Relaxed surfaces of TlGa15As16 (I-43m)

Miller indices refer to the conventional cell with roughly a = 11.4 Å. A slab's termination, or an adsorbate's site, needn't be the most stable one. Unless it was free, the lattice is the bulk crystal's, which may come from another functional.

A (110) slab (32 As, 30 Ga and 2 Tl atoms), relaxed in r2SCAN with the first 32 atoms held:
64
Lattice="9.8747 0 0 -3.2916 9.31 0 0 0 28.5327" pbc="T T F"
As 5.702 8.064 11.111
Ga 3.328 1.174 11.237
As 5.782 1.168 11.247
Ga -0.003 3.529 11.237
As -0.826 5.841 11.247
Ga 6.58 5.785 11.23
Ga 3.261 8.132 11.23
As 2.465 3.487 11.277
Tl 0 0 13.27
As 2.644 0 13.27
Ga 6.553 2.355 13.27
As -0.881 2.493 13.27
Ga 3.292 4.655 13.27
As 5.745 4.673 13.27
Ga 0.036 6.963 13.27
As 2.491 6.974 13.27
Ga 3.328 1.174 15.303
As 5.782 1.168 15.293
Ga -0.003 3.529 15.303
As 2.465 3.487 15.263
As -0.826 5.841 15.293
Ga 6.58 5.785 15.31
Ga 3.261 8.132 15.31
As 5.702 8.064 15.429
Ga 6.583 2.327 17.301
As 9.036 2.319 17.286
As 5.757 4.637 17.317
Ga 3.289 4.651 17.26
Ga 0 6.982 17.301
As 2.453 6.974 17.317
As -0.826 9.292 17.286
Ga 6.58 9.306 17.342
As 5.842 1.264 7.034
As 2.556 3.615 7.045
As -0.755 5.929 7.034
As 5.825 8.238 6.985
Ga 3.515 1.482 7.7
Ga 0.225 3.808 7.7
Ga 6.789 6.118 7.688
Ga 3.505 8.44 7.688
Ga 6.552 9.265 9.121
Ga 6.573 2.277 9.17
Ga 3.259 4.609 9.203
As 5.732 4.591 9.248
As 2.418 6.935 9.248
Ga -0.044 6.956 9.17
As 9.037 2.29 9.258
As -0.854 9.284 9.258
As 2.422 3.425 19.209
Ga 3.25 1.126 19.343
As 5.73 1.156 19.286
Ga -0.021 3.439 19.343
As -0.82 5.787 19.286
As 5.72 8.089 19.331
Ga 6.596 5.768 19.382
Ga 3.24 8.141 19.382
Ga 0.216 0.306 20.846
Ga 6.869 2.612 20.852
Ga 0.173 7.347 20.852
Tl 3.535 4.999 21.049
As 2.526 0.155 21.502
As -0.696 2.433 21.502
As 6.112 4.77 21.599
As 2.46 7.352 21.599

A (211) slab (48 As, 45 Ga and 3 Tl atoms), relaxed in r2SCAN with the first 48 atoms held:
96
Lattice="9.8747 0 0 0 16.1254 0 0 0 29.4873" pbc="T T F"
Ga 0.036 0 11.808
As 2.491 0 11.819
Ga 0 4.031 11.827
As 2.453 4.047 11.818
Ga 0 12.094 11.827
As 2.453 12.078 11.818
Ga 9.844 8.063 11.855
As 2.41 8.063 11.993
As 5.702 2.159 12.909
As 5.702 13.967 12.909
Ga 3.261 2.04 12.977
Ga 3.289 6.03 13.029
As 5.757 6.07 12.986
Ga 3.289 10.095 13.029
As 5.757 10.055 12.986
Ga 3.261 14.086 12.977
As 9.049 4.016 14.137
As 9.049 12.11 14.137
Tl 6.583 0 14.155
As 9.227 0 14.155
Ga 6.58 4.072 14.151
Ga 6.583 8.063 14.155
As 9.036 8.063 14.173
Ga 6.58 12.053 14.151
Ga 0.036 2.033 15.328
As 2.491 2.023 15.323
As 2.465 6.04 15.341
Ga 9.872 6.023 15.285
As 2.465 10.086 15.341
Ga 9.872 10.102 15.285
Ga 0.036 14.093 15.328
As 2.491 14.102 15.323
Ga 3.261 0 16.51
Ga 3.292 4.031 16.482
As 5.745 4.016 16.473
Ga 3.328 8.063 16.463
As 5.782 8.063 16.474
Ga 3.292 12.094 16.482
As 5.745 12.11 16.473
As 5.702 0 16.648
As 9.049 1.993 17.641
As 8.993 5.904 17.564
Ga 6.553 6.023 17.632
Ga 6.553 10.102 17.632
As 8.993 10.221 17.564
As 9.049 14.133 17.641
Ga 6.58 2.033 17.684
Ga 6.58 14.093 17.684
As 9.392 0 7.014
Ga 7.342 0 8.091
As 2.667 2.052 8.115
As 2.667 14.074 8.115
Ga 0.378 1.666 8.672
Ga 0.378 14.46 8.672
As 5.906 4.141 9.227
As 6.46 8.063 9.215
As 5.906 11.984 9.227
Ga 3.204 0 9.411
As 5.703 0 9.728
Ga 3.628 3.578 9.752
Ga 3.628 12.548 9.752
Tl 4.055 8.063 9.973
As 9.248 6.029 10.536
As 9.248 10.097 10.536
Ga 6.535 2.241 10.615
Ga 6.535 13.884 10.615
As 9.022 2.03 10.703
Ga 6.8 6.013 10.686
Ga 6.8 10.112 10.686
As 9.022 14.096 10.703
As 2.408 0 18.734
Ga 9.831 0 18.724
As 2.446 4.022 18.843
Ga 9.828 4.039 18.798
As 2.425 8.063 18.795
As 2.446 12.104 18.843
Ga 9.828 12.087 18.798
Ga 3.669 6.079 19.442
Ga 3.669 10.046 19.442
Tl 9.302 8.063 19.681
Ga 3.13 1.948 20.013
As 5.627 2.089 20.018
As 5.627 14.037 20.018
Ga 3.13 14.178 20.013
As 5.973 6.222 20.078
As 5.973 9.903 20.078
Ga 6.593 0 20.568
Ga 6.917 4.071 20.591
Ga 6.917 12.054 20.591
As 8.887 0 21.079
As 9.235 4.202 21.236
As 9.235 11.924 21.236
Ga 0.216 2.001 21.631
Ga 0.216 14.124 21.631
As 2.409 1.266 22.307
As 2.409 14.859 22.307

A (321) slab (64 As, 60 Ga and 4 Tl atoms), relaxed in r2SCAN with the first 64 atoms held:
128
Lattice="9.8747 0 0 -3.2916 24.6319 0 0 0 28.83" pbc="T T F"
As 9.074 4.83 11.747
Ga 3.289 11.037 11.748
As 5.757 10.984 11.724
As 2.465 17.133 11.735
As -0.801 23.314 11.736
Ga 6.619 23.316 11.725
Ga 6.619 4.82 11.75
Ga -0.003 17.164 11.784
As 2.41 20.988 12.398
Ga 0 2.639 12.506
As 2.453 2.656 12.5
As -0.801 8.804 12.511
Ga 6.619 8.812 12.519
Ga 3.292 14.955 12.506
As 5.745 14.952 12.523
Ga -0.031 21.092 12.488
As 5.702 0.596 13.214
Ga 6.58 12.739 13.23
Ga 3.261 0.466 13.259
Ga -0.031 6.593 13.295
As -0.826 12.744 13.288
Ga 3.289 18.874 13.256
As 5.757 18.932 13.253
As 2.41 6.567 13.43
As 5.757 4.422 14.029
As 2.453 10.543 14.018
Ga 0 10.557 14.03
Ga 6.58 16.744 14.001
Tl 3.292 22.872 14.03
As 5.935 22.872 14.03
Ga 3.289 4.375 14.063
As -0.826 16.718 14.053
Ga 6.58 2.24 14.795
As 9.049 2.187 14.771
As 5.757 8.336 14.782
Ga 3.289 8.367 14.831
Ga 0.036 14.519 14.772
As 2.491 14.517 14.783
As -0.801 20.665 14.794
Ga 6.619 20.655 14.798
As 5.702 12.191 15.445
Ga 3.261 12.295 15.535
As 2.453 18.491 15.547
Ga 0.036 0.015 15.566
As 2.491 0.007 15.559
Ga 6.583 6.158 15.553
As 9.036 6.155 15.571
Ga 0 18.474 15.553
Ga -0.003 3.942 16.278
As 2.465 3.947 16.336
As -0.826 10.135 16.301
Ga 6.58 10.077 16.303
Ga 3.261 16.301 16.306
As 5.702 16.431 16.261
Ga -0.031 22.427 16.342
As 2.41 22.401 16.477
Ga -0.003 7.947 17.049
As 5.745 1.746 17.065
Ga 3.292 1.759 17.077
As 2.465 7.921 17.1
As -0.648 14.075 17.077
Tl 6.583 14.075 17.077
Ga 3.289 20.21 17.11
As 5.757 20.257 17.077
As 6.072 24.217 7.023
As 2.968 15.919 7.611
As -0.67 21.999 7.719
Ga 4.026 24.028 8.08
Ga -2.958 22.272 8.349
Tl 0.571 15.685 8.443
As 2.54 19.782 8.397
As 2.639 1.393 8.48
As 5.903 13.709 8.47
Ga 0.353 0.912 8.959
Ga 3.614 14.047 9.039
Ga 0.264 20.2 9.053
As -0.742 11.558 9.229
As 5.82 17.657 9.193
Ga -0.112 23.771 9.372
Ga 3.378 17.688 9.462
As 2.394 23.714 9.687
Ga 6.817 11.916 9.782
As 2.519 9.558 9.906
As 5.874 3.23 9.957
Ga 3.239 21.358 10.135
Ga 6.357 15.493 10.168
As 5.726 21.483 10.281
Ga 3.604 2.584 10.369
As -1.031 15.367 10.45
Ga 0.229 9.776 10.552
As 6.158 7.073 10.785
Ga 6.503 19.202 10.922
As 9.01 0.883 11.03
Ga 6.523 1.124 10.98
Ga -0.06 13.138 10.987
As 2.434 13.233 11
As -0.891 19.316 10.99
Tl 3.603 7.483 11.17
Ga 0.442 11.909 17.338
Ga 3.55 5.799 17.389
As -0.84 18.082 17.831
As 5.726 24.15 17.812
Ga 6.541 18.047 17.897
As 5.874 5.768 17.967
Ga 3.647 9.803 18.046
As 2.722 12.03 17.973
Ga 3.256 24.203 17.969
Ga 6.96 3.563 18.094
Ga 0.411 16.038 18.107
As -0.88 21.94 18.589
As 9.255 3.712 18.711
As 5.943 9.934 18.701
As 2.686 15.665 18.654
Ga 6.53 21.997 18.685
Ga 0.258 1.443 18.769
Ga 7.098 7.823 18.822
As 2.58 1.486 19.438
As -0.554 7.496 19.368
As 2.388 19.802 19.396
Ga 3.593 17.724 19.548
Ga -0.106 19.766 19.545
Ga 0.206 23.88 19.546
As 5.877 17.407 20.172
Ga 3.512 21.742 20.326
As 2.507 23.953 20.305
Ga 6.767 19.533 20.973
As 5.808 21.771 21.023
As -0.871 19.341 21.74

A (311) slab (96 As, 90 Ga and 6 Tl atoms), relaxed in r2SCAN with the first 64 atoms held:
192
Lattice="16.1254 0 0 -8.0627 26.7409 0 0 0 23.6104" pbc="T T F"
Ga -2.04 9.113 10.638
Ga 2.04 9.113 10.638
Ga 0 2.431 10.671
Ga 3.99 2.433 10.667
Tl 8.063 2.431 10.671
Ga 12.135 2.433 10.667
Ga 6.03 9.082 10.687
Ga 10.095 9.082 10.687
Ga -4.031 15.801 10.671
Ga 0 15.762 10.658
Ga 4.031 15.801 10.671
Ga 8.063 15.836 10.693
Ga -6.03 22.496 10.708
Ga -2.04 22.514 10.652
Ga 2.04 22.514 10.652
Ga 6.03 22.496 10.708
As -2.159 20.099 11.01
As 2.159 20.099 11.01
As 0 0.018 11.116
As 4.047 0 11.083
As 12.078 0 11.083
As 2.023 6.692 11.122
As 6.04 6.664 11.109
As 10.086 6.664 11.109
As 14.102 6.692 11.122
As 0 13.347 11.096
As 4.047 13.384 11.09
As 12.078 13.384 11.09
As 6.07 20.058 11.096
As 10.055 20.058 11.096
As 0 26.568 11.132
As 8.063 13.457 11.254
Ga 0 6.038 12.377
Ga 4.031 6.077 12.39
Ga 8.063 6.112 12.412
Ga 12.094 6.077 12.39
Ga -2.04 12.79 12.371
Ga 2.04 12.79 12.371
Ga 6.03 12.772 12.427
Ga 10.095 12.772 12.427
Tl 0 19.448 12.39
Ga 8.063 19.448 12.39
Ga -4.072 19.45 12.386
Ga 4.072 19.45 12.386
Ga -6.023 26.13 12.357
Ga -2.033 26.099 12.406
Ga 2.033 26.099 12.406
Ga 6.023 26.13 12.357
As -2.159 10.375 12.729
As 2.159 10.375 12.729
As 0 3.623 12.815
As 4.047 3.66 12.809
As 12.078 3.66 12.809
As 6.07 10.334 12.815
As 10.055 10.334 12.815
As -4.016 17.017 12.802
As 4.016 17.017 12.802
As 8.063 17.035 12.835
As -6.04 23.709 12.841
As -2.023 23.681 12.828
As 2.023 23.681 12.828
As 6.04 23.709 12.841
As 0 16.844 12.851
As 8.063 3.733 12.972
Tl 6.974 21.863 6.844
As 10.266 12.723 7.219
As 5.827 12.657 7.259
As 8.046 5.78 7.405
As 12.131 5.805 7.435
As 4.021 5.906 7.443
As 1.97 12.598 7.449
As -4.075 19.221 7.406
As 0.006 19.226 7.442
As 8.048 19.19 7.399
As 4.102 19.269 7.442
As -2.006 25.955 7.431
As -0.015 5.902 7.457
As -1.949 12.659 7.462
As -6.08 25.905 7.463
As 2.011 25.934 7.453
As 6.038 25.897 7.486
Ga 6.811 1.442 7.718
Ga 9.296 1.413 7.7
Ga 1.205 1.371 7.765
Ga 14.866 1.363 7.793
Ga 0.739 8.117 7.844
Ga 3.224 8.106 7.785
Ga 2.717 14.832 7.799
Ga -2.698 14.902 7.804
Ga 5.192 14.896 7.777
Ga 10.939 14.952 7.751
Ga 0.813 21.432 7.795
Ga 3.319 21.483 7.844
Ga 12.127 7.989 8.032
Ga -4.058 21.381 8.122
Ga 8.038 7.91 8.179
Tl 8.053 12.636 8.648
Ga 3.967 12.173 8.836
Ga 12.134 12.313 8.773
Ga 2.073 18.827 8.807
Ga -1.994 18.933 8.824
Ga 6.125 18.947 8.83
Ga 9.927 18.964 8.846
Ga 0.002 25.484 8.842
Ga 4.018 25.668 8.839
Ga -4.038 25.82 8.769
Ga 2.002 5.439 8.866
Ga 5.962 5.525 8.873
Ga 10.072 5.483 8.894
Ga 14.209 5.501 8.926
Ga 0.02 12.287 8.86
Ga 8.042 25.435 8.964
As 5.875 3.094 9.246
As 10.261 3.068 9.225
As 2.006 3.031 9.388
As 14.111 3.064 9.394
As -0.028 9.809 9.412
As 4.075 9.753 9.368
As 12.063 9.864 9.418
As 1.982 16.441 9.447
As 6.052 16.469 9.411
As 10.074 16.487 9.415
As 8.065 23.016 9.384
As -0.027 23.07 9.388
As 4.059 23.198 9.405
As -4.043 23.299 9.446
As 8.074 9.832 9.457
As -1.98 16.505 9.453
Ga 14.011 2.929 14.143
Ga 2.103 3.024 14.114
Ga 4.123 9.874 14.146
Ga 5.982 16.616 14.143
Ga 5.971 3.073 14.201
Ga 10.143 3.228 14.175
Tl -0.015 9.784 14.246
Ga 8.002 9.778 14.187
Ga 12.105 9.896 14.16
Ga 2.085 16.441 14.201
Ga 10.143 16.515 14.173
Ga -2.077 16.579 14.172
Ga 0.056 23.212 14.2
Ga -4.072 23.29 14.172
Ga 3.994 23.316 14.174
Ga 8.164 23.324 14.317
As 1.836 0.647 14.517
As 10.018 0.805 14.46
As 4.007 7.427 14.499
As 12.127 7.439 14.491
As -2.061 14.122 14.482
As 6.007 14.158 14.518
As -4.05 20.823 14.467
As 4.025 20.839 14.487
As 14.16 0.484 14.612
As 5.995 0.565 14.614
As 8.067 7.255 14.65
As 10.056 13.949 14.649
As 8.042 20.64 14.604
As 0.003 7.045 14.68
As 1.984 13.871 14.658
As -0.011 20.704 14.867
Ga 3.924 26.452 15.285
Ga 2.158 6.136 15.411
Ga 13.973 6.133 15.404
Ga 5.916 6.243 15.384
Ga 10.218 6.276 15.403
Ga 4.131 12.942 15.422
Ga 7.916 12.971 15.379
Ga 12.163 12.984 15.423
Ga -2.163 19.689 15.441
Ga 2.141 19.666 15.431
Ga 5.937 19.652 15.36
Ga 10.156 19.668 15.383
Ga -4.254 26.359 15.351
Ga 0.066 26.388 15.365
Ga -0.189 12.948 15.452
As 3.271 24.37 16.325
As 2.802 4.068 16.366
As 5.324 4.146 16.384
As 13.322 4.069 16.366
As 10.802 4.177 16.398
As 4.799 10.841 16.368
As 7.332 10.864 16.364
As 12.713 10.883 16.413
As 2.756 17.53 16.367
As -2.767 17.554 16.375
As 5.291 17.56 16.36
As 10.821 17.556 16.355
As -4.615 24.208 16.388
As 0.736 24.314 16.354
As -7.077 23.916 16.519
As -0.91 10.946 16.585
Tl 0.109 0.016 16.911
